Relaxed surfaces of Ba2Mg4Si3Cu6 (R-3m)

Miller indices refer to the conventional cell with roughly a = 5.0 Å, c = 38.7 Å. A slab's termination, or an adsorbate's site, needn't be the most stable one. Unless it was free, the lattice is the bulk crystal's, which may come from another functional.

A (0001) slab (2 Ba, 6 Cu, 4 Mg and 3 Si atoms, net moment 0.1 μB), relaxed in r2SCAN:
15
Lattice="4.9962 0 0 -2.4981 4.3268 0 0 0 26.6029" pbc="T T F"
Ba 0 0 7.808
Si 2.498 1.442 9.418
Mg 0 2.885 9.998
Cu 1.249 0.721 11.372
Cu 3.748 0.721 11.372
Cu 2.498 2.885 11.372
Mg 0 2.885 12.859
Si 0 0 13.301
Mg 2.498 1.442 13.743
Cu 0 1.442 15.231
Cu -1.249 3.606 15.231
Cu 1.249 3.606 15.231
Mg 2.498 1.442 16.605
Si 0 2.885 17.185
Ba 0 0 18.794

A (0001) slab with Ba2Cu6Mg2Si beyond the crystal's formula (4 Ba, 12 Cu, 6 Mg and 4 Si atoms, net moment 0.2 μB), relaxed in r2SCAN:
26
Lattice="4.9962 0 0 -2.4981 4.3268 0 0 0 35.6674" pbc="T T F"
Ba 0 0 7.23
Cu -1.239 2.169 9.4
Cu 1.239 2.169 9.4
Cu 0 4.315 9.4
Mg 0 0 10.753
Si 2.498 1.442 11.339
Mg 0 2.885 11.748
Cu 1.247 0.72 13.234
Cu 3.75 0.72 13.234
Cu 2.498 2.887 13.234
Mg 0 2.885 14.627
Si 0 0 15.173
Ba 2.498 1.442 16.674
Ba 0 0 18.994
Si 2.498 1.442 20.494
Mg 0 2.885 21.041
Cu 1.251 0.723 22.434
Cu 3.745 0.723 22.434
Cu 2.498 2.882 22.434
Mg 0 2.885 23.92
Si 0 0 24.329
Mg 2.498 1.442 24.915
Cu 0 1.454 26.267
Cu -1.239 3.6 26.267
Cu 1.239 3.6 26.267
Ba 2.498 1.442 28.437
